Relaxed point defects in Ti2RhGa8 (P4/mmm)

Each is one defect in a periodic cell, named by the atoms that it adds and removes. Nearby atoms may have rearranged, and its site needn't be the most stable one. Unless it was free, the lattice is the bulk crystal's, which may come from another functional.

One interstitial H atom (Ga16HRh2Ti4), relaxed in r2SCAN with the lattice free:
23
Lattice="4.0323 -4.0323 0 -8.1766 -0.1119 -0.3237 20.0273 -0.1342 -9.9884" pbc="T T T"
Rh 15.873 -4.239 -10.254
Rh 19.957 -4.187 -10.118
Ga 11.76 -2.305 -8.946
Ga 9.742 -0.288 -8.946
Ga 15.873 -2.24 -8.777
Ga 13.84 -0.206 -8.777
Ti 7.641 -0.374 -7.19
Ga 9.682 -2.365 -7.069
Ga 13.742 -2.337 -7.012
Ti 11.719 -0.328 -7.022
Ga 7.597 -2.36 -5.31
Ga 5.654 -0.418 -5.31
Ga 11.85 -2.249 -5.026
Ga 9.798 -0.197 -5.026
H 9.157 -2.89 -4.252
Ga 2.115 -1.867 -3.258
Ti 4.148 -3.867 -3.125
Ga 6.156 -1.859 -3.145
Ti 8.292 -3.756 -2.961
Ga 2.038 -3.978 -1.448
Ga 0.005 -1.945 -1.448
Ga 6.116 -3.919 -1.3
Ga 4.096 -1.899 -1.3
